Relaxed structures: Si0.6875Ge0.3125/Ge on Si(001)

Each layer is strained to the substrate's lattice, and an alloy is one quasirandom cell.

A superlattice of the two layers (Ge64Si32), relaxed in r2SCAN:
96
Lattice="7.682 0 0 0 7.682 0 0 0 34.0443" pbc="T T T"
Si 0.005 0.002 0.687
Si 0.029 3.839 0.68
Si 3.809 3.844 0.68
Ge 3.836 7.678 0.711
Ge 5.759 3.835 2.038
Si 5.798 0.005 2.055
Si 1.919 3.86 2.062
Si 1.883 7.663 2.076
Si 1.891 5.763 3.438
Ge 1.916 1.918 3.462
Ge 5.766 1.893 3.485
Ge 5.793 5.787 3.458
Ge 3.811 5.802 4.846
Si 0.005 1.935 4.875
Si 3.836 1.883 4.869
Si 0.029 5.747 4.853
Si 0.005 3.845 6.21
Ge 3.838 3.82 6.229
Si 3.834 0.021 6.281
Ge 0.007 7.679 6.261
Ge 5.796 3.842 7.644
Si 1.94 0.004 7.655
Si 5.742 0.001 7.651
Ge 1.888 3.838 7.65
Si 1.914 1.895 9.026
Si 5.768 1.9 9.031
Si 1.917 5.788 9.021
Si 5.765 5.784 9.026
Si 0.007 1.905 10.388
Si 3.833 1.936 10.369
Si 3.837 5.746 10.364
Si 0.003 5.778 10.383
Si 0.028 3.841 11.718
Si 3.811 3.844 11.727
Si 0.004 0.001 11.761
Ge 3.837 7.679 11.764
Si 5.791 0.005 13.125
Ge 5.764 3.835 13.088
Si 1.916 3.859 13.11
Si 1.891 7.663 13.144
Ge 1.916 1.927 14.522
Ge 5.767 1.901 14.546
Si 1.889 5.754 14.496
Ge 5.796 5.779 14.519
Si 0.007 1.924 15.935
Si 3.835 1.92 15.927
Si 0.031 5.757 15.914
Ge 3.81 5.765 15.9
Ge 3.831 0.024 17.342
Ge 0.006 3.845 17.323
Ge 3.837 3.821 17.333
Ge 0.011 7.678 17.317
Ge 1.914 0.004 18.797
Ge 1.92 3.837 18.79
Ge 5.763 3.843 18.78
Ge 5.769 7.681 18.778
Ge 1.917 1.922 20.246
Ge 5.765 1.921 20.234
Ge 1.92 5.76 20.24
Ge 5.762 5.762 20.236
Ge 3.843 1.921 21.69
Ge 7.68 1.92 21.696
Ge 0 5.762 21.692
Ge 3.842 5.761 21.691
Ge 3.842 0 23.144
Ge 3.842 3.841 23.145
Ge 7.681 3.842 23.147
Ge 7.681 7.681 23.147
Ge 1.921 0 24.598
Ge 5.761 -0.001 24.599
Ge 1.921 3.841 24.598
Ge 5.761 3.841 24.599
Ge 1.921 1.92 26.053
Ge 5.761 1.92 26.052
Ge 1.921 5.761 26.053
Ge 5.761 5.761 26.052
Ge 3.842 1.92 27.506
Ge 7.681 1.919 27.504
Ge 3.842 5.761 27.506
Ge 7.68 5.762 27.504
Ge 3.843 0 28.96
Ge 7.679 0 28.958
Ge 3.841 3.841 28.96
Ge 7.681 3.84 28.955
Ge 5.762 0.001 30.418
Ge 1.917 3.841 30.408
Ge 5.764 3.839 30.412
Ge 1.919 7.681 30.406
Ge 1.917 1.919 31.854
Ge 5.764 1.924 31.872
Ge 1.915 5.762 31.857
Ge 5.766 5.757 31.867
Ge 0.01 1.92 33.327
Ge 3.83 1.941 33.315
Ge 3.836 5.741 33.308
Ge 0.004 5.762 33.33
